Relaxed structures from a DFT study of these cases:
- an O vacancy near the interface of amorphous Al2O3 on amorphous InGaZn4O7
- an O vacancy with 2 N in place of 2 O beside it near the interface of amorphous Al2O3 on amorphous InGaZn4O7

They can include metastable forms and reference structures, such as a clean host or a free molecule. Learned potentials proposed many of the starting structures, and made any amorphous part.

A periodic cell (Al52Ga11In11N2O152Zn44, charge +4), relaxed in r2SCAN:
272
Lattice="11 0 0 0 11 0 0 0 25.5228" pbc="T T T"
O 2.158 0.309 0.008
Zn 3.543 4.411 0.046
Al 3.607 1.335 0.06
Zn 0.546 1.344 0.184
O 5.547 3.984 0.167
O 8.501 7.667 0.181
Al 10.65 4.578 0.367
Zn 2.197 6.964 0.408
Zn 10.473 7.884 0.4
Zn 5.072 8.638 0.365
Ga 6.645 0.477 0.504
In 7.426 5.741 0.561
O 6.974 9.696 0.576
O 3.2 8.828 0.802
Zn 8.601 2.341 1.387
O 6.001 7.165 1.441
O 2.953 5.584 1.47
O 3.941 1.863 1.727
O 10.411 1.599 1.821
O 6.858 1.383 2.104
O 7.752 4.048 2.066
O 0.879 7.605 2.087
In 7.731 8.424 2.103
In 5.699 3.208 2.24
O 10.806 4.498 2.178
Zn 4.422 6.521 2.367
Zn 1.319 5.718 2.634
Zn 2.353 8.889 2.633
Zn 10.725 10.926 2.733
O 8.793 6.757 2.831
O 9.507 9.448 2.872
Ga 3.014 0.96 3.067
O 1.659 10.669 3.079
Zn 0.307 2.788 3.17
O 4.862 4.876 3.321
Zn 10.45 7.735 3.49
In 8.97 4.848 3.65
O 6.907 9.621 3.622
O 3.781 7.888 3.662
Zn 6.267 0.613 3.803
O 4.366 0.002 3.887
O 2.128 2.426 3.857
O 5.473 2.488 4.359
Zn 5.259 8.936 4.427
O 1.923 5.445 4.517
Ga 8.647 10.02 4.52
In 3.419 3.866 4.604
O 10.173 3.325 4.745
O 10.267 0.17 4.752
Zn 5.678 5.817 4.815
O 0.889 8.325 4.827
Zn 2.585 7.304 5.121
O 7.501 5.07 5.228
O 9.959 6.197 5.236
Zn 0.982 10.283 5.195
O 7.672 0.459 5.292
O 6.27 7.423 5.625
O 8.911 8.613 5.665
Zn 4.24 0.533 5.754
Zn 9.399 1.598 5.776
In 0.381 4.77 5.857
Ga 8.08 6.891 5.863
In 6.413 3.302 6.085
O 4.627 4.652 6.084
O 2.39 0.236 6.228
O 5.108 9.807 6.171
In 10.69 7.833 6.572
O 1.785 3.584 6.857
O 3.265 7.782 6.903
Zn 6.653 10.877 6.861
Zn 1.486 1.678 7.016
O 8.091 2.401 7.018
O 5.338 1.493 7.117
Zn 5.306 8.276 7.306
O 0.652 9.47 7.343
O 10.635 1.507 7.508
Zn 2.631 9.61 7.478
O 0.638 6.173 7.575
O 8.687 7.007 7.704
Zn 4.755 5.156 7.946
O 6.366 4.114 8.148
Zn 9.549 2.849 8.333
Zn 2.409 6.779 8.306
O 6.674 9.667 8.398
O 5.64 6.817 8.522
Zn 10.893 10.812 8.474
Zn 4.091 1.122 8.63
Zn 6.805 2.279 8.661
Ga 2.007 3.798 8.715
Zn 7.427 5.711 8.724
O 3.848 10.209 8.875
O 2.45 2.04 9.069
O 8.955 4.527 9.146
O 3.249 5.073 9.143
Zn 10.502 5.68 9.142
In 8.288 8.575 9.107
O 9.462 10.171 9.651
O 0.581 4.06 9.806
O 5.573 1.417 9.947
O 8.446 2.074 9.872
O 2.559 7.543 10.048
O 1.201 10.653 9.952
Zn 5.824 10.359 10.108
O 7.628 7.103 10.424
Zn 5.625 7.346 10.39
O 10.529 6.984 10.574
In 2.93 9.575 10.699
Ga 8.452 3.722 10.802
Ga 8.694 0.599 10.943
In 1.579 1.454 10.963
Zn 3.564 5.274 11.13
O 6.684 3.933 11.228
Ga 1.202 7.227 11.22
O 4.917 8.982 11.223
Zn 10.753 9.835 11.195
Ga 5.465 2.54 11.383
O 7.325 10.505 11.358
O 10.423 0.811 11.608
Zn 0.445 4.438 11.745
O 3.897 3.449 11.782
O 3.187 0.37 11.881
Zn 8.994 7.056 11.886
O 9.517 4.632 11.953
O 5.021 6.272 11.957
O 1.25 8.865 12.042
O 1.864 5.768 12.306
O 0.957 2.722 12.515
O 9.479 8.915 12.611
O 8.388 1.952 12.72
Zn 6.468 5.266 12.675
Zn 4.882 8.002 12.951
Zn 7.74 9.686 13.031
O 5.569 1.613 13.062
Ga 10.187 2.035 13.121
Al 4.079 0.581 13.367
O 7.971 6.404 13.545
Zn 4.066 3.369 13.664
Zn 0.075 8.777 13.684
Zn 8.873 4.733 13.847
O 3.176 7.769 13.832
Al 2.04 6.465 13.994
Ga 7.156 2.007 14.109
O 6.441 8.517 14.069
O 6.918 3.967 14.171
Zn 1.529 2.022 14.321
O 0.343 6.958 14.3
O 10.922 1.004 14.433
O 3.315 1.71 14.43
O 10.213 3.572 14.404
O 4.282 10.104 14.357
O 7.203 10.875 14.597
O 1.322 9.725 14.876
Al 7.421 7.324 15.015
Al 2.939 9.063 15.001
Al 5.828 9.883 15.261
N 4.378 4.119 15.401
Al 0.215 10.841 15.657
Al 6.287 4.572 15.775
N 2.212 5.949 15.787
O 7.917 1.876 15.874
O 6.285 6.348 15.95
O 9.595 10.134 15.939
O 5.223 3.026 15.999
Al 0.46 6.652 16.049
Al 8.155 0.162 16.092
O 1.427 3.107 16.127
Al 10.687 3.717 16.057
O 8.789 7.445 16.189
Al 2.74 4.299 16.279
O 5.376 0.122 16.6
O 10.388 5.385 16.62
O 3.166 8.432 16.632
O 6.444 8.882 16.623
O 7.716 4.314 16.823
O 0.317 8.155 17.032
O 0.771 0.488 17.105
Al 9.62 8.742 17.052
Al 4.958 1.709 17.218
O 9.959 2.837 17.307
Al 3.321 6.517 17.391
Al 8.081 2.657 17.538
Al 8.781 5.563 17.516
Al 1.547 1.918 17.559
Al 6.29 7.406 17.689
O 3.29 1.554 17.846
O 7.735 10.954 17.802
O 3.099 4.664 17.925
Al 1.863 8.703 17.876
Al 6.098 10.201 18.012
O 6.267 2.463 18.201
O 4.901 6.463 18.266
O 7.665 6.582 18.473
O 2.284 7.176 18.61
O 9.485 9.415 18.682
O 2.239 10.089 18.845
O 1.142 2.934 18.921
O 5.772 8.758 18.983
O 8.797 1.931 19.112
Al 10.231 3.105 19.14
O 9.216 4.644 19.067
O 5.129 0.227 19.288
Al 8.948 0.155 19.268
Al 3.348 0.408 19.27
Al 2.527 4.163 19.545
Al 5.784 3.108 19.757
O 6.436 4.725 20.032
Al 5.147 5.94 19.985
O 3.96 3.053 20.08
O 1.107 5.271 20.062
Al 8.132 5.634 20.114
O 0.713 8.432 20.122
Al 9.985 8.537 20.098
O 10.674 0.258 20.269
Al 1.954 6.954 20.344
O 9.224 7.053 20.417
Al 1.188 10.162 20.442
O 3.542 5.552 20.58
Al 4.955 8.645 20.556
O 7.753 10.77 20.567
O 2.45 0.455 20.802
Al 6.124 0.354 20.902
O 10.541 3.025 20.953
O 3.237 8.328 20.963
O 5.802 7.162 21.111
O 5.926 2.081 21.176
Al 0.562 4.364 21.447
O 5.246 9.993 21.624
Al 10.733 1.423 21.694
O 9.546 9.196 21.683
Al 4.245 2.61 21.847
O 2.191 3.751 22.026
O 8.396 5.522 21.99
O 1.799 6.615 22.137
Al 9.007 7.27 22.178
Al 8.391 10.457 22.253
O 0.954 10.066 22.363
O 9.22 1.105 22.535
Al 3.272 5.327 22.495
Al 2.342 0.321 22.603
O 3.961 1.137 22.787
O 4.689 4.077 22.785
Al 2.934 8.066 22.751
O 6.812 0.305 22.974
O 1.058 1.617 22.964
O 10.785 4.788 22.989
Al 5.943 7.223 23.02
O 7.604 7.94 22.958
O 4.187 6.828 23.109
Al 8.949 4.56 23.33
O 10.414 7.467 23.275
O 7.534 3.369 23.379
Al 10.599 9.294 23.371
Al 5.044 10.554 23.386
Al 7.875 1.65 23.541
O 3.241 9.835 23.5
Al 0.802 6.337 23.675
Al 1.647 3.265 23.79
Al 6.018 4.209 23.943
O 8.936 9.914 23.925
O 2.274 5.081 24.085
O 6.51 5.875 24.117
O 5.734 8.85 24.076
O 1.926 7.842 24.24
Al 7.667 8.844 24.547
O 3.041 2.738 24.771
Al 2.108 9.556 25.026
O 5.036 0.397 25.099
O 0.408 3.178 25.139
O 9.042 4.708 25.125
O 0.281 9.512 25.088
O 7.995 1.474 25.27
O 0.318 6.137 25.443

A periodic cell (Al52Ga11In11N2O152Zn44, charge +4), relaxed in r2SCAN:
272
Lattice="11 0 0 0 11 0 0 0 25.5228" pbc="T T T"
O 2.215 0.282 0.057
Al 3.649 1.321 0.088
Zn 3.576 4.358 0.066
Zn 0.592 1.305 0.218
O 5.533 3.873 0.185
O 8.606 7.755 0.199
Al 10.74 4.559 0.349
Zn 2.295 6.936 0.358
Zn 10.57 7.896 0.405
Zn 5.13 8.644 0.398
Ga 6.683 0.518 0.522
O 7.053 9.748 0.591
In 7.607 5.829 0.652
O 3.243 8.808 0.801
Zn 8.646 2.357 1.422
O 3.015 5.581 1.466
O 6.065 7.207 1.473
O 10.449 1.586 1.846
O 3.956 1.87 1.752
O 6.88 1.403 2.137
O 7.78 4.041 2.087
O 0.895 7.61 2.077
In 7.777 8.48 2.13
O 10.883 4.485 2.152
In 5.72 3.225 2.268
Zn 4.481 6.533 2.373
Zn 1.37 5.723 2.606
Zn 2.368 8.894 2.624
O 8.791 6.683 2.67
Zn 10.729 10.931 2.799
O 9.545 9.416 2.975
Ga 3.031 0.969 3.091
O 1.677 10.674 3.109
Zn 0.333 2.809 3.182
O 4.897 4.898 3.354
Zn 10.479 7.687 3.482
In 8.953 4.863 3.679
O 3.81 7.902 3.66
O 6.943 9.633 3.669
Zn 6.296 0.636 3.837
O 4.39 0.015 3.907
O 2.146 2.439 3.882
O 5.452 2.511 4.426
Zn 5.259 8.98 4.445
O 1.946 5.477 4.503
In 3.437 3.886 4.625
Ga 8.656 10.039 4.602
O 10.181 3.38 4.744
O 10.264 0.208 4.804
O 0.926 8.358 4.816
Zn 5.668 5.858 4.867
Zn 2.614 7.333 5.12
O 9.959 6.29 5.161
Zn 1.017 10.326 5.208
O 7.509 5.117 5.273
O 7.666 0.477 5.367
O 6.266 7.458 5.682
Zn 4.277 0.607 5.762
Zn 9.376 1.645 5.836
In 0.385 4.833 5.824
O 8.879 8.659 5.795
Ga 8.065 6.917 5.95
In 6.401 3.35 6.143
O 4.6 4.702 6.128
O 2.422 0.314 6.243
O 5.063 9.834 6.2
In 10.719 7.907 6.542
O 1.781 3.643 6.846
O 3.253 7.806 6.924
Zn 6.63 10.874 6.912
Zn 1.455 1.736 6.983
O 8.097 2.503 7.063
O 5.348 1.519 7.188
Zn 5.279 8.285 7.332
O 0.678 9.548 7.296
O 10.617 1.593 7.522
O 0.587 6.219 7.542
Zn 2.665 9.668 7.478
O 8.666 6.966 7.777
Zn 4.631 5.145 8.021
O 6.262 4.135 8.21
Zn 2.365 6.79 8.304
Zn 9.544 2.932 8.435
O 6.6 9.621 8.413
Zn 10.836 10.861 8.407
O 5.542 6.82 8.573
Zn 4.036 1.212 8.662
Zn 6.729 2.321 8.732
Ga 1.894 3.847 8.714
Zn 7.28 5.741 8.819
O 3.848 10.283 8.916
Zn 10.292 5.799 9.038
O 2.392 2.112 9.106
O 8.79 4.589 9.248
In 8.241 8.575 9.164
O 3.144 5.072 9.274
O 0.344 4.076 9.634
O 9.376 10.238 9.557
O 8.353 2.117 9.897
O 1.142 10.67 9.886
O 5.456 1.493 10.039
O 2.41 7.642 9.982
Zn 5.688 10.368 10.088
O 7.521 7.139 10.472
O 10.376 7.116 10.479
Zn 5.525 7.37 10.452
In 2.856 9.606 10.685
Ga 8.59 0.607 10.914
In 1.495 1.427 10.937
Ga 8.327 3.741 10.887
Ga 1.055 7.314 11.145
Zn 10.667 9.874 11.084
O 6.57 3.926 11.334
Zn 3.442 5.192 11.332
O 4.804 8.992 11.295
O 7.225 10.483 11.28
O 10.335 0.866 11.515
Ga 5.341 2.546 11.528
Zn 0.276 4.425 11.595
O 3.127 0.388 11.885
Zn 8.956 7.094 11.932
O 9.412 4.667 12.008
O 4.907 6.288 11.989
O 1.195 8.945 12.005
O 1.631 5.801 12.172
O 3.94 3.533 12.264
O 0.922 2.775 12.395
O 9.383 9.079 12.502
O 8.312 1.924 12.738
Zn 6.369 5.296 12.738
Zn 4.673 7.958 13.021
Zn 7.594 9.672 12.982
O 5.528 1.502 13.147
Ga 10.144 1.981 13.097
Al 4.003 0.445 13.393
O 7.9 6.397 13.48
Zn 0.001 9.148 13.61
Al 1.559 6.443 13.88
O 10.967 7.233 13.923
Zn 8.797 4.72 13.984
O 2.95 7.526 13.976
Ga 7.114 2.093 14.144
Zn 4.318 3.051 14.119
O 6.334 8.437 14.071
O 0.102 0.853 14.177
Zn 1.569 2.181 14.154
O 10.169 3.413 14.338
O 6.8 4.032 14.305
O 4.21 9.915 14.334
O 3.237 1.473 14.55
O 7.161 10.774 14.607
Al 7.434 7.308 14.957
Al 2.849 8.927 15.037
O 1.293 9.688 15.024
Al 5.796 9.78 15.276
N 1.125 5.594 15.464
Al 10.59 6.872 15.63
Al 0.304 0.001 15.662
O 8.007 1.862 15.814
O 5.173 2.932 15.843
Al 10.872 4.13 15.768
O 8.928 7.883 15.764
O 9.528 5.474 15.904
Al 8.168 0.144 15.997
O 1.578 3.101 15.978
Al 6.116 4.527 16.049
O 9.696 10.33 15.981
O 6.475 6.312 16.055
Al 2.406 4.636 16.233
N 4.111 5.246 16.53
O 5.332 0.01 16.585
O 3.166 8.321 16.659
O 6.475 8.83 16.673
Al 4.871 1.659 17.015
O 0.18 8.013 16.998
Al 9.64 8.898 17.011
O 0.648 0.755 17.119
O 7.461 4.04 17.14
O 10.28 3.698 17.332
Al 1.697 2.032 17.444
Al 3.769 6.83 17.473
Al 7.794 2.333 17.556
Al 8.88 5.011 17.583
O 7.725 0.071 17.737
O 3.312 4.412 17.747
O 3.319 1.421 17.811
Al 6.612 7.37 17.784
Al 1.683 8.451 17.933
Al 6.159 10.164 18.01
O 6.105 2.22 18.235
O 7.996 6.447 18.337
O 5.142 6.636 18.533
O 2.417 6.979 18.561
O 9.097 1.904 18.733
O 9.469 9.445 18.666
O 2.155 9.97 18.691
O 1.342 2.989 18.859
Al 3.339 0.22 19.14
Al 10.42 3.174 19.055
O 6.23 8.758 19.105
Al 9.069 0.18 19.217
O 9.269 4.532 19.319
O 5.093 10.982 19.322
Al 2.628 4.142 19.558
Al 5.77 3.081 19.722
O 0.744 8.348 19.931
O 6.497 4.676 20.024
O 4.005 3.068 20.099
O 1.202 5.234 20.057
Al 9.989 8.507 20.055
O 10.719 0.223 20.242
Al 8.209 5.609 20.157
Al 5.263 5.916 20.152
Al 2.103 6.87 20.328
Al 1.205 10.103 20.355
O 9.209 7.064 20.451
O 7.846 10.928 20.527
O 3.615 5.528 20.587
Al 5.164 8.619 20.551
O 2.507 0.331 20.699
Al 6.147 0.318 20.85
O 10.707 2.947 20.87
O 3.388 8.277 20.895
O 5.966 2.043 21.125
O 5.94 7.129 21.221
Al 0.625 4.324 21.434
O 9.579 9.21 21.637
Al 10.823 1.389 21.665
O 5.406 9.932 21.674
Al 4.328 2.595 21.853
O 2.255 3.736 22.039
O 8.416 5.533 22.044
O 1.881 6.616 22.117
Al 9.034 7.272 22.205
Al 8.467 10.517 22.22
O 1.035 9.966 22.266
Al 2.428 0.249 22.506
O 9.308 1.151 22.533
Al 3.337 5.299 22.542
O 4.029 1.089 22.714
Al 3.018 8.059 22.718
O 4.773 4.064 22.801
O 1.159 1.541 22.91
O 6.901 0.32 23.008
O 10.829 4.768 22.957
O 7.675 7.928 23.048
O 4.254 6.81 23.126
Al 6.018 7.215 23.122
O 10.483 7.465 23.237
Al 10.668 9.285 23.335
O 7.589 3.368 23.416
Al 8.997 4.561 23.356
Al 5.134 10.551 23.395
O 3.305 9.824 23.473
Al 7.963 1.656 23.575
Al 0.864 6.336 23.652
Al 1.705 3.204 23.772
O 9.025 9.947 23.885
Al 6.077 4.197 24.02
O 2.324 5.058 24.091
O 5.791 8.859 24.121
O 6.556 5.867 24.243
O 1.999 7.834 24.212
Al 7.758 8.907 24.568
O 3.091 2.693 24.747
O 0.353 9.52 25.04
Al 2.173 9.546 25.011
O 5.084 0.41 25.1
O 0.453 3.13 25.105
O 9.12 4.716 25.144
O 8.067 1.482 25.306
O 0.389 6.13 25.419

A periodic cell (Al52Ga11In11N2O152Zn44, charge +4), relaxed in r2SCAN:
272
Lattice="11 0 0 0 11 0 0 0 25.5228" pbc="T T T"
O 2.182 0.314 0.014
Al 3.628 1.344 0.049
Zn 3.57 4.405 0.047
Zn 0.568 1.348 0.175
O 5.552 3.966 0.168
O 8.539 7.707 0.181
Al 10.674 4.589 0.364
Zn 2.255 6.944 0.36
Zn 10.509 7.896 0.42
Zn 5.098 8.643 0.364
Ga 6.662 0.488 0.498
In 7.49 5.783 0.591
O 6.996 9.709 0.582
O 3.218 8.821 0.789
Zn 8.625 2.334 1.383
O 6.025 7.186 1.45
O 2.984 5.593 1.467
O 3.968 1.87 1.716
O 10.434 1.587 1.823
O 6.888 1.373 2.104
O 7.776 4.034 2.055
O 0.881 7.613 2.12
In 7.758 8.446 2.112
In 5.73 3.205 2.235
O 10.835 4.493 2.174
Zn 4.456 6.52 2.373
Zn 1.345 5.723 2.61
Zn 2.378 8.879 2.607
O 8.785 6.712 2.739
Zn 10.716 10.914 2.728
O 9.541 9.409 2.942
Ga 3.051 0.964 3.048
O 1.681 10.671 3.06
Zn 0.329 2.786 3.171
O 4.885 4.871 3.324
Zn 10.469 7.685 3.528
In 8.979 4.839 3.635
O 3.803 7.896 3.655
O 6.948 9.622 3.655
Zn 6.308 0.613 3.815
O 4.39 0.004 3.881
O 2.155 2.418 3.852
O 5.537 2.482 4.343
Zn 5.289 8.925 4.428
O 1.943 5.462 4.5
In 3.428 3.874 4.606
Ga 8.687 10.008 4.582
O 10.195 3.342 4.744
O 10.307 0.175 4.777
Zn 5.729 5.788 4.818
O 0.925 8.37 4.895
Zn 2.613 7.311 5.115
Zn 1.075 10.327 5.072
O 7.551 5.048 5.243
O 9.984 6.275 5.168
O 7.705 0.455 5.327
O 6.323 7.401 5.615
Zn 4.253 0.504 5.747
Zn 9.439 1.588 5.828
In 0.385 4.8 5.823
O 8.917 8.645 5.796
Ga 8.124 6.869 5.905
In 6.455 3.27 6.088
O 4.66 4.625 6.075
O 2.393 0.196 6.241
O 5.113 9.773 6.183
In 10.736 7.881 6.621
O 1.789 3.576 6.799
O 3.314 7.739 6.899
Zn 6.675 10.826 6.871
Zn 1.504 1.667 7.015
O 5.387 1.461 7.073
O 8.145 2.41 7.056
Zn 5.35 8.22 7.29
Zn 2.701 9.57 7.465
O 10.669 1.479 7.565
O 0.626 6.132 7.554
O 0.757 9.322 7.646
O 8.72 6.9 7.737
Zn 4.762 5.137 7.934
O 6.365 4.082 8.145
Zn 2.379 6.796 8.296
Zn 9.595 2.82 8.433
O 6.692 9.608 8.406
O 5.669 6.775 8.519
Zn 4.157 1.13 8.572
Ga 2.003 3.836 8.646
Zn 10.999 10.812 8.563
Zn 6.861 2.286 8.686
Zn 7.43 5.622 8.822
O 3.844 10.237 8.907
O 2.546 2.095 8.988
O 3.247 5.091 9.121
Zn 10.448 5.637 9.122
In 8.308 8.486 9.11
O 8.937 4.441 9.285
O 9.482 10.1 9.631
O 0.609 4.045 9.793
O 5.596 1.407 9.931
O 8.448 2.013 9.92
O 2.54 7.555 10.032
Zn 5.749 10.297 10.081
O 1.185 10.863 10.147
O 7.598 7.05 10.438
Zn 5.591 7.295 10.386
O 10.515 7.004 10.489
In 2.884 9.581 10.707
Ga 8.627 0.414 10.783
In 1.941 1.649 10.98
Ga 8.417 3.601 11.005
Zn 3.52 5.237 11.117
O 6.611 3.941 11.223
Ga 1.172 7.208 11.181
O 4.866 8.914 11.204
Zn 10.778 9.869 11.281
Ga 5.431 2.519 11.367
O 7.226 10.451 11.355
O 3.758 3.329 11.706
Zn 0.38 4.424 11.748
O 3.361 0.355 11.848
O 10.09 0.576 11.854
Zn 9.005 6.942 11.873
O 9.48 4.786 11.955
O 4.969 6.224 11.963
O 1.244 8.832 12.038
O 1.832 5.752 12.294
O 0.845 2.645 12.437
O 9.455 8.802 12.608
O 8.364 2.321 12.726
Zn 6.459 5.288 12.695
Zn 4.872 7.985 12.948
Zn 7.759 9.651 13.021
O 5.565 1.686 13.098
Ga 10.125 1.958 13.123
Al 4.113 0.592 13.399
Zn 4.032 3.371 13.636
O 7.943 6.409 13.587
Zn 0.044 8.75 13.694
O 3.164 7.78 13.826
Zn 8.889 4.75 13.888
Al 2.035 6.466 13.987
Ga 7.135 2.133 14.131
O 6.419 8.518 14.073
O 6.896 4.05 14.207
Zn 1.454 2.094 14.317
O 0.344 6.952 14.316
O 3.233 1.719 14.355
O 10.294 3.633 14.386
O 4.285 10.12 14.379
O 10.859 1.07 14.525
O 7.226 10.882 14.568
O 1.31 9.746 14.837
Al 7.399 7.336 15.042
Al 2.93 9.077 14.994
Al 5.849 9.896 15.255
N 4.372 4.13 15.367
Al 0.217 10.841 15.666
Al 6.25 4.607 15.806
N 2.228 5.96 15.788
O 7.923 1.905 15.854
O 9.596 10.126 15.931
O 5.226 3.008 15.951
O 6.252 6.382 15.992
Al 8.17 0.186 16.062
O 1.442 3.119 16.14
Al 10.703 3.741 16.059
Al 0.482 6.658 16.065
O 8.779 7.424 16.223
Al 2.759 4.309 16.279
O 5.401 0.143 16.593
O 10.405 5.4 16.644
O 3.157 8.454 16.627
O 6.477 8.905 16.623
O 7.709 4.343 16.826
O 0.321 8.173 17.029
O 0.795 0.475 17.114
Al 9.617 8.745 17.056
Al 4.972 1.73 17.209
O 9.961 2.849 17.297
Al 3.331 6.533 17.39
Al 8.087 2.683 17.534
Al 8.779 5.601 17.508
Al 1.559 1.919 17.558
Al 6.294 7.431 17.703
O 3.305 1.565 17.842
O 7.76 10.993 17.783
O 3.128 4.675 17.924
Al 1.865 8.72 17.881
Al 6.127 10.23 18.006
O 6.273 2.491 18.193
O 4.898 6.5 18.291
O 7.661 6.599 18.494
O 2.282 7.184 18.602
O 9.488 9.429 18.681
O 1.153 2.945 18.914
O 2.266 10.098 18.853
O 5.794 8.79 18.982
O 8.806 1.956 19.114
Al 10.239 3.129 19.133
O 9.221 4.664 19.059
Al 8.964 0.178 19.258
O 5.152 0.252 19.285
Al 3.37 0.424 19.27
Al 2.542 4.172 19.538
Al 5.795 3.123 19.755
O 6.445 4.738 20.04
Al 5.16 5.956 19.996
O 3.971 3.064 20.086
O 1.125 5.281 20.058
Al 8.142 5.651 20.112
O 0.728 8.45 20.115
Al 9.998 8.554 20.096
O 10.69 0.274 20.265
Al 1.97 6.964 20.34
O 9.249 7.063 20.418
Al 1.205 10.179 20.44
O 3.556 5.563 20.587
Al 4.974 8.661 20.553
O 7.771 10.789 20.559
O 2.467 0.473 20.802
Al 6.142 0.372 20.898
O 10.556 3.045 20.948
O 3.255 8.337 20.957
O 5.819 7.181 21.119
O 5.944 2.098 21.177
Al 0.578 4.381 21.445
O 5.259 10.012 21.62
Al 10.748 1.443 21.686
O 9.559 9.21 21.681
Al 4.269 2.627 21.854
O 2.203 3.768 22.035
O 8.405 5.541 21.993
O 1.812 6.627 22.135
Al 9.023 7.287 22.177
Al 8.411 10.478 22.245
O 0.972 10.077 22.362
O 9.235 1.127 22.528
Al 3.288 5.341 22.499
Al 2.358 0.336 22.599
Al 2.95 8.081 22.743
O 3.976 1.153 22.791
O 4.709 4.094 22.796
O 6.829 0.321 22.968
O 1.071 1.629 22.962
O 10.8 4.805 22.989
Al 5.962 7.236 23.031
O 7.623 7.952 22.965
O 4.202 6.845 23.115
Al 8.963 4.58 23.331
O 10.427 7.482 23.277
O 7.551 3.389 23.386
Al 10.615 9.309 23.373
Al 5.062 10.567 23.381
Al 7.89 1.669 23.536
O 3.259 9.848 23.496
Al 0.812 6.353 23.67
Al 1.657 3.278 23.788
O 8.956 9.938 23.92
Al 6.039 4.229 23.961
O 2.293 5.1 24.094
O 6.526 5.897 24.149
O 5.755 8.869 24.077
O 1.936 7.86 24.23
Al 7.692 8.865 24.546
O 3.043 2.744 24.771
Al 2.126 9.565 25.021
O 5.057 0.406 25.093
O 0.417 3.183 25.135
O 9.068 4.733 25.125
O 0.298 9.528 25.094
O 8.014 1.481 25.264
O 0.348 6.151 25.45
